Relaxed structures: amorphous Ag20Ge12Si11S57

A learned potential made each cell by melting and quenching, and DFT then relaxed it at 0 K.

A cell of the glass, with its volume free (20 Ag, 12 Ge, 57 S and 11 Si atoms), relaxed in r2SCAN+rVV10:
100
Lattice="13.1185 0 0 0 13.1185 0 0 0 13.1185" pbc="T T T"
Ge 6.356 4.731 0.027
S 9.521 5.533 0.215
S 7.694 6.539 0.232
Ge 11.281 7.147 0.374
Si 2.219 10.521 0.529
S 12.172 4.107 0.625
S 4.397 5.608 0.568
S 7.059 3.024 1.272
Si 3.035 4.103 1.269
Ag 8.152 10.568 1.393
S 1.275 8.903 1.527
S 12.609 0.833 1.73
S 9.982 8.669 1.847
S 5.882 9.536 1.781
S 3.044 11.974 1.872
S 1.627 5.436 2.143
Ag 12.201 10.033 2.199
Si 12.094 2.74 2.299
S 9.246 12.456 2.538
Ag 6.927 7.305 2.58
Ag 3.101 7.572 2.596
S 3.331 2.739 2.894
Ge 4.809 11.031 2.934
S 10.049 3.028 3.045
S 5.897 12.974 3.349
Ag 5.699 2.58 3.4
Ag 11.428 12.439 3.549
S 11.93 6.286 3.662
Si 10.339 7.697 3.68
Ge 1.911 4.192 4.064
S 4.929 6.673 4.079
Ag 1.31 9.508 4.099
S 12.999 3.196 4.196
Ge 7.883 12.301 4.231
Ge 10.343 4.844 4.29
S 8.705 6.474 4.29
S 0.34 11.802 4.68
S 10.926 9.369 4.868
S 3.932 10.251 4.881
S 7.123 3.52 5.144
Si 4.167 8.13 5.429
S 7.648 10.437 5.361
S 8.896 0.617 5.739
S 2.36 1.206 5.667
Ag 4.991 4.597 5.668
S 2.158 7.701 5.824
Ag 2.452 5.251 6.333
Si 7.334 1.869 6.433
S 10.307 4.261 6.451
Ge 4.06 2.305 6.728
S 5.624 0.643 6.825
Ge 0.015 11.767 6.824
Si 11.054 8.796 6.91
S 5.626 8.227 7.021
Ag 5.849 10.959 7.029
S 0.57 3.839 7.338
Ag 8.897 11.402 7.345
Si 1.27 1.846 7.37
S 12.387 7.204 7.398
S 9.182 7.987 7.597
S 1.976 11.064 7.603
Ge 10.459 6.084 7.747
S 12.667 0.65 7.772
S 11.385 10.659 7.894
S 4.397 5.239 8.214
S 7.884 2.736 8.348
S 2.904 2.011 8.848
Si 4.806 7.24 8.757
S 9.27 1.396 8.98
Ag 11.994 3.61 9.19
S 2.896 8.016 9.314
Ag 2.202 4.695 9.371
S 5.135 11.103 9.411
S 8.118 12.787 9.358
S 1.488 11.168 9.647
S 10.261 5.262 9.766
Ag 4.319 0.287 9.984
Ag 7.878 5.72 10.095
Ag 8.653 8.56 10.232
Ge 3.395 10.006 10.162
S 6.185 7.449 10.325
Ag 1.494 0.379 10.696
Ag 12.314 6.657 10.698
S 12.925 2.181 10.967
S 11.052 12.114 10.992
S 6.439 3.677 11.176
Si 8.948 12.265 11.292
S 1.182 5.514 11.452
S 11.008 8.603 11.554
S 8.046 10.5 11.898
Si 0.577 3.67 12.259
S 5.014 0.536 12.424
S 3.756 9.662 12.371
S 8.826 0.901 12.516
Ge 6.765 1.799 12.473
S 0.812 11.573 12.492
Ag 5.787 11.328 12.608
Ag 11.536 0.858 12.676
Ge 11.639 10.628 12.736
S 2.357 2.708 12.941

A cell of the glass, with its volume free (20 Ag, 12 Ge, 57 S and 11 Si atoms), relaxed in r2SCAN+rVV10:
100
Lattice="13.0385 0 0 0 13.0385 0 0 0 13.0385" pbc="T T T"
Ge 9.922 11.804 0.157
S 12.853 1.34 0.49
S 9.242 3.547 0.483
S 9.536 7.322 0.466
S 2.565 10.813 0.541
S 5.508 12.673 0.668
Ag 4.091 4.512 0.768
S 6.208 5.876 0.821
S 5.677 9.185 0.774
S 8.718 0.314 1.11
S 2.854 6.939 1.119
S 11.472 10.775 1.259
S 3.073 2.388 1.697
Ag 7.015 3.513 1.768
Si 0.942 2.208 2.045
Ag 11.05 4.021 1.997
Ag 10.92 1.143 2.104
S 12.166 7.73 2.433
Ag 2.007 9.069 2.393
Ge 10.217 6.49 2.5
Ag 2.939 12.152 2.593
S 0.225 3.944 2.893
Ag 1.389 6.206 2.949
Si 6.271 9.231 2.875
S 8.036 10.407 3.093
S 0.857 0.481 3.37
Ag 7.475 0.007 3.538
Ge 9.049 8.38 3.623
Ag 11.766 11.664 3.601
S 6.899 7.384 3.658
Ge 4.055 2.228 3.787
S 5.609 3.771 3.766
S 4.838 0.141 3.992
S 4.563 9.85 4.045
S 0.659 10.109 4.295
S 10.081 0.317 4.405
Si 12.42 8.483 4.401
Ag 6.898 2.312 5.206
S 0.424 6.788 5.31
S 10.523 9.005 5.324
Ge 1.027 1.339 5.448
S 9.203 3.365 5.413
S 2.743 2.792 5.515
Ag 3.315 12.139 5.637
S 3.871 6.731 5.69
S 12.36 2.764 5.753
Si 10.515 1.71 5.899
Si 4.606 8.676 5.872
S 7.09 0.392 6.744
S 6.995 5.617 6.692
S 1.199 12.669 6.76
Ge 1.931 7.526 6.858
S 6.457 8.981 6.935
S 3.003 9.575 6.998
Ge 8.878 4.545 7.328
S 10.736 5.703 7.371
Ag 7.809 11.125 7.366
Ag 12.337 11.374 7.646
S 10.406 1.033 7.926
Ag 12.735 4.28 7.953
S 12.993 8.679 8.04
Si 6.661 7.144 8.133
Ag 10.395 8.022 8.112
Si 8.278 1.225 8.239
S 4.165 0.2 8.447
S 1.718 5.884 8.418
S 10.029 10.53 8.413
S 4.441 3.493 8.814
S 0.823 2.198 8.988
S 8.057 3.226 8.973
Ag 2.997 10.943 9.15
S 4.851 7.052 9.319
Si 3.555 5.336 9.372
Ge 2.935 1.908 9.464
S 8.231 7.551 9.452
S 7.814 0.054 10.002
Si 0.291 9.377 10.046
S 0.774 11.408 10.096
Ge 5.551 12.837 10.191
Si 10.303 10.636 10.516
S 10.337 5.54 10.567
S 5.047 10.682 10.861
S 2.015 8.476 10.976
S 11.541 8.996 11.155
S 10.892 12.577 11.239
Ag 0.027 2.145 11.268
S 12.067 4.675 11.261
S 2.87 4.925 11.355
S 2.753 1.313 11.629
Ag 7.474 8.277 11.839
S 8.585 10.48 11.799
Ag 8.153 1.635 12.007
S 6.808 5.895 11.952
Ge 4.914 1.076 12.115
Ge 1.741 6.678 12.257
S 5.926 2.944 12.383
Ge 9.063 5.454 12.427
Ag 0.316 11.803 12.72
S 12.784 5.793 12.828
Si 4.585 10.898 13.018

A cell of the glass, with its volume free (20 Ag, 12 Ge, 57 S and 11 Si atoms), relaxed in r2SCAN+rVV10:
100
Lattice="13.0081 0 0 0 13.0081 0 0 0 13.0081" pbc="T T T"
Ag 1.744 11.184 0.16
S 0.016 6.006 0.3
Si 11.352 9.422 0.421
Ag 7.576 2.872 0.505
Si 0.523 4.018 0.632
S 3.204 8.507 0.645
S 0.423 0.279 0.846
S 2.561 3.504 0.806
S 10.207 11.084 0.97
S 9.968 2.937 1.17
S 6.642 7.909 1.154
Ag 10.895 0.62 1.325
Si 6.661 0.197 1.645
Ge 2.935 1.014 1.643
Si 6.49 5.792 1.65
S 5.852 11.208 1.67
Ag 8.217 9.826 1.859
S 5.463 1.874 2.028
Si 4.663 7.932 2.02
S 12.232 9.066 2.431
Ag 1.657 9.413 2.425
S 4.489 5.856 2.452
S 12.919 3.337 2.614
Si 10.862 3.808 2.828
S 8.322 0.262 2.979
S 10.557 5.976 3.031
S 2.667 11.63 3.033
S 7.647 4.994 3.204
Si 4.614 11.008 3.426
Ag 2.354 4.278 3.597
Ge 12.38 7.079 3.654
S 4.637 8.914 3.921
S 2.888 1.863 3.977
S 1.437 6.535 4.117
Ag 6.061 3.219 4.16
S 0.098 12.548 4.201
S 8.162 9.817 4.398
S 9.871 2.923 4.53
Ge 7.611 11.928 4.687
Ag 8.158 6.668 4.958
S 5.394 12.155 5.032
Si 1.384 0.967 5.144
Ag 10.471 10.096 5.092
S 11.309 12.655 5.291
S 12.073 8.327 5.691
Ge 11.2 1.824 5.902
S 0.257 2.627 5.856
Ag 1.155 5.452 6.336
S 4.978 3.06 6.408
S 2.177 9.661 6.493
S 8.496 12.71 6.548
S 5.808 6.725 6.599
S 3.745 6.531 6.684
S 8.131 4.144 6.767
S 11.416 5.245 6.764
S 2.444 0.215 6.859
Ag 6.846 1.461 6.938
Si 10.868 7.261 7.149
S 8.868 7.702 7.111
Ag 8.505 10.245 7.419
Ge 6.082 4.664 7.47
Ag 4.354 9.731 7.611
Ge 1.45 11.359 7.653
S 10.647 2.014 8.068
Ag 2.976 2.521 8.085
Ge 9.94 4.135 8.083
S 12.233 11.211 8.076
Ag 1.122 8.15 8.234
S 1.635 4.637 8.663
S 6.333 10.326 8.817
Ge 3.417 5.957 8.865
S 11.717 7.607 9.168
S 4.731 0.526 9.269
S 5.279 4.911 9.563
S 7.444 2.221 9.677
S 2.19 11.055 9.748
S 9.75 10.482 10.018
S 2.928 7.73 10.077
S 9.868 4.825 10.158
S 7.681 7.531 10.278
Ge 11.936 11.145 10.31
Ag 12.854 5.407 10.533
Ge 9.852 8.247 10.498
Si 3.201 12.758 10.517
S 6.676 9.288 10.561
S 1.919 1.447 10.693
S 11.515 0.219 10.988
Ge 5.701 1.695 11.066
Ge 9.107 2.727 11.159
Ag 4.326 9.532 11.546
Si 0.224 1.105 11.95
S 12.919 9.794 11.93
S 12.503 3.11 11.973
Ag 1.905 6.737 12.036
Ag 8.683 11.472 12.023
S 3.963 11.998 12.285
Ag 4.599 3.609 12.418
S 7.294 0.366 12.598
S 6.685 4.992 12.718
S 10.182 7.799 12.697

A cell of the glass, with its volume free (20 Ag, 12 Ge, 57 S and 11 Si atoms), relaxed in r2SCAN+rVV10:
100
Lattice="12.9965 0 0 0 12.9965 0 0 0 12.9965" pbc="T T T"
Si 0.919 7.418 0.193
S 9.731 10.668 0.312
S 5.388 10.168 0.604
S 9.011 0.893 0.83
S 12.152 0.819 0.907
S 7.079 1.415 0.903
Ge 11.022 8.983 1.104
Ag 0.368 4.401 1.173
S 4.293 6.869 1.233
Si 3.754 8.872 1.238
S 2.31 2.844 1.377
Ag 0.866 11.652 1.369
Ag 7.427 8.674 1.532
Ge 7.126 3.583 1.634
Ge 10.769 2.553 1.902
S 9.702 7.557 2.096
S 0.737 6.763 2.177
S 12.43 9.958 2.537
S 9.051 4.095 2.575
Si 5.01 11.112 2.562
Ge 2.892 5.66 2.685
S 4.703 0.126 2.836
S 9.531 0.686 2.956
Ag 2.362 0.873 3.006
S 5.321 3.777 2.982
S 3.374 9.858 3.116
Ag 11.319 12.052 3.242
S 6.99 10.73 3.422
S 12.043 3.573 3.516
S 6.718 7.094 3.63
Ag 7.025 0.562 3.92
Ag 9.505 8.773 4.134
S 0.422 0.238 4.262
S 3.131 6.934 4.721
Ag 12.346 8.744 4.788
Ge 12.391 1.964 5.083
Si 5.56 3.591 5.121
Ag 9.369 3.663 5.111
Si 5.225 7.037 5.07
Ag 8.33 6.431 5.387
S 3.589 2.988 5.585
Ge 6.805 10.208 5.611
S 7.164 2.393 5.724
S 10.454 1.385 6.032
Ag 1.931 5.09 6.025
S 12.728 6.647 5.976
S 8.92 9.909 6.127
S 2.748 11.793 6.12
S 12.198 10.893 6.191
S 5.833 5.387 6.338
S 5.201 8.801 6.314
S 6.074 12.182 6.358
S 0.348 3.155 6.741
S 9.69 5.364 7.124
Si 0.981 11.246 7.212
Ag 10.239 11.912 7.392
Ag 2.162 1.668 7.484
Si 11.52 6.286 7.594
Si 4.322 12.061 7.561
S 1.57 9.28 7.89
Ag 3.994 3.848 8.063
Ag 7.063 1.783 8.191
Ag 11.375 2.401 8.25
S 4.361 1.02 8.415
S 2.76 6.134 8.511
S 11.109 8.357 8.465
S 0.706 12.819 8.634
S 8.116 12.332 8.68
S 7.548 8.67 8.775
Ag 8.937 3.924 8.9
Ag 3.77 8.419 9.046
S 12.219 5.204 9.325
S 4.438 10.851 9.31
S 6.638 5.505 9.423
Ge 0.153 8.746 9.563
Ge 11.612 12.123 9.577
Ge 1.059 6.407 9.891
Ge 9.359 8.695 10.033
S 10.96 1.234 10.396
Si 6.806 7.428 10.364
Ag 2.295 11.708 10.51
S 7.787 2.529 10.558
S 8.068 12.178 10.697
Ag 4.949 12.9 10.651
S 4.407 3.648 10.767
S 12.911 10.533 10.894
S 1.207 2.352 11.048
Si 6.517 4.113 11.026
Ge 9.852 10.866 11.086
S 5.005 7.967 11.168
S 8.603 7.298 11.596
S 4.5 1.941 11.941
S 1.678 5.83 11.954
Ge 12.233 2.053 12.063
S 11.942 7.743 12.439
Si 2.438 1.684 12.682
S 11.201 3.846 12.932
S 6.75 5.036 12.938
S 2.081 9.205 12.914
S 2.561 12.587 12.859

A cell of the glass, with its volume free (20 Ag, 12 Ge, 57 S and 11 Si atoms), relaxed in r2SCAN+rVV10:
100
Lattice="13.067 0 0 0 13.067 0 0 0 13.067" pbc="T T T"
Si 10.229 6.214 0.071
S 8.501 12.349 0.078
S 3.965 3.632 0.234
Ag 4.19 9.511 0.171
S 11.383 4.556 0.65
S 6.562 9.335 0.561
Ag 12.246 0.822 1.083
S 11.779 9.907 1.689
Ge 0.921 10.368 1.74
S 6.514 5.708 1.796
S 9.701 7.307 1.978
S 3.25 6.563 2.056
Ag 7.416 3.409 2.227
Ge 8.079 12.714 2.285
S 9.136 1.66 2.381
S 0.016 6.651 2.369
S 5.864 12.755 2.54
S 0.638 12.374 2.625
Ge 2.441 0.917 2.663
Si 11.521 8.093 2.78
Ag 7.379 9.269 3.025
S 12.175 2.457 3.194
S 5.029 2.87 3.235
Si 5.033 6.1 3.177
Si 1.791 7.296 3.445
S 1.841 9.431 3.563
S 8.939 11.172 3.591
Ag 8.299 5.861 3.702
Ag 12.166 4.94 4.009
S 0.914 2.101 4.183
S 5.439 7.901 4.328
Ge 5.434 0.93 4.395
Ge 10.201 1.726 4.538
S 4.808 4.452 4.603
Ag 11.437 11.141 4.6
S 3.384 0.07 4.716
Ag 3.642 10.633 4.733
S 11.43 8.568 4.81
S 9.368 3.967 4.99
Ag 2.109 4.156 5.063
S 1.922 6.618 5.382
Ag 9.059 8.306 5.376
S 6.936 7.154 5.602
Ag 8.953 12.637 5.745
S 6.93 1.252 5.92
S 12.58 4.505 6.532
S 12.034 12.632 6.471
Ag 1.007 1.121 6.772
S 1.256 9.67 6.841
S 3.051 2.552 6.927
Ge 10.389 4.596 6.898
Ge 12.806 6.939 6.921
S 4.764 10.481 6.972
S 8.465 10.492 7.287
S 9.964 6.681 7.448
Ag 6.402 12.357 7.354
S 3.911 6.671 7.727
Ag 6.489 8.763 7.764
Ge 12.978 11.185 7.812
Ge 2.911 10.42 8.166
S 9.575 3.188 8.492
S 5.761 3.933 8.731
Si 3.978 2.697 8.76
S 1.688 12.221 8.882
S 4.873 0.759 9.112
Si 5.196 5.921 9.245
S 11.642 9.973 9.191
Ge 9.527 10.784 9.171
S 0.82 7.19 9.403
S 12.392 1.303 9.485
S 6.951 7.018 9.494
Si 2.864 7.34 9.459
Ag 10.719 6.804 9.733
S 9.223 12.884 9.751
Ag 8.501 4.967 9.895
Si 11.158 2.972 9.988
S 3.461 9.319 10.019
S 2.385 3.106 10.122
S 12.309 4.661 10.161
Si 10.975 0.432 10.82
S 5.871 11.386 10.925
S 3.913 6.213 10.966
S 8.68 9.577 10.982
Ge 5.245 0.42 11.281
Ag 1.304 11.908 11.368
S 10.164 2.2 11.7
S 5.52 3.495 11.965
S 11.332 7.585 11.973
Si 2.635 2.454 12.124
Ag 6.86 7.391 12.088
Ag 0.84 7.515 12.096
S 11.976 12.269 12.183
Ag 10.822 10.062 12.326
Si 7.388 10.756 12.274
S 3.24 0.385 12.353
S 6.628 1.809 12.381
Ge 0.177 4.912 12.386
S 8.46 5.456 12.367
S 1.833 9.789 12.872
S 0.764 2.658 13.033

A cell of the glass, with its volume free (20 Ag, 12 Ge, 57 S and 11 Si atoms), relaxed in r2SCAN+rVV10:
100
Lattice="12.9862 0 0 0 12.9862 0 0 0 12.9862" pbc="T T T"
S 1.341 10.08 0.043
Ge 6.678 11.642 0.111
S 8.348 1.993 0.152
S 4.046 7.943 0.408
Ag 4.393 0.619 0.907
S 12.054 0.482 1.37
S 10.371 4.42 1.441
Ag 6.665 7.59 1.386
S 4.737 11.054 1.484
S 9.452 8.178 1.743
Ag 6.313 4.655 1.932
Ag 1.682 8.412 1.95
Ag 10.342 11.551 1.985
Si 7.777 1.152 2.093
S 0.832 3.728 2.052
S 7.884 12.007 2.175
Ag 1.142 11.302 2.345
S 5.898 2.045 2.37
S 2.463 0.441 2.548
Si 12.065 4.843 2.648
S 12.679 6.904 2.597
Ge 0.572 1.505 2.688
S 4.142 5.641 2.914
Si 11.117 8.34 3.121
Si 9.52 3.754 3.341
S 12.06 10.198 3.345
S 9.33 1.63 3.468
S 5.998 8.546 3.772
S 7.797 4.615 4.022
Ag 2.396 4.26 4.055
Ag 7.894 7.043 4.21
Si 4.374 7.273 4.178
S 2.634 8.622 4.258
Ag 4.788 1.382 4.464
S 11.281 4.2 4.502
S 12.775 1.201 4.758
S 10.13 7.995 4.95
S 5.518 12.14 5.644
S 0.869 5.71 5.674
S 2.954 2.46 5.762
Si 2.067 7.391 5.949
S 2.159 11.902 5.918
Si 1.514 0.974 6.019
Ag 12.031 9.143 6.147
S 8.748 12.08 6.062
Ag 11.341 6.219 6.302
S 4.074 6.7 6.292
Ag 6.266 9.1 6.26
S 6.68 2.046 6.612
S 11.898 11.782 6.653
S 10.234 2.206 6.766
Si 7.024 0.007 6.893
Si 3.944 11.688 7.125
Si 10.239 0.071 7.198
S 6.755 5.094 7.151
S 1.194 8.788 7.341
Ag 2.112 4.394 7.504
Ge 8.28 3.383 7.623
S 8.314 8.656 7.672
S 4.406 9.846 7.827
S 0.724 1.296 8.083
S 9.866 5.226 8.162
Ge 8.055 6.558 8.231
S 3.974 0.463 8.372
Ag 11.775 2.916 8.602
Si 12.586 12.472 8.568
Ag 4.669 5.863 8.821
S 0.181 5.676 8.895
S 7.194 12.287 8.956
S 3.752 3.557 9.16
S 10.617 12.929 9.309
Ge 0.827 7.807 9.435
S 8.212 2.989 9.841
Ag 7.499 9.726 9.777
S 0.705 11.314 9.88
S 6.706 7.025 10.078
S 3.056 7.476 10.069
Ge 7.353 1.021 10.381
Ge 3.905 0.079 10.542
Ag 12.268 9.421 10.719
Ge 0.4 4.708 10.916
S 4.222 10.865 10.86
Ge 2.553 3.425 10.97
S 11.437 3.639 10.973
S 10.413 7.773 11.03
S 6.28 5.446 11.331
S 5.445 1.407 11.515
S 2.214 1.218 11.598
Ag 9.864 5.467 11.742
S 8.878 0.392 11.955
Ge 2.832 6.538 12.114
S 7.443 9.469 12.326
S 0.6 6.407 12.4
S 10.936 10.806 12.428
Ag 0.374 12.48 12.362
Ag 11.641 2.02 12.652
S 3.549 4.482 12.699
Ge 9.651 9.069 12.653
S 7.579 5.629 12.901
Ge 3.517 10.146 12.875
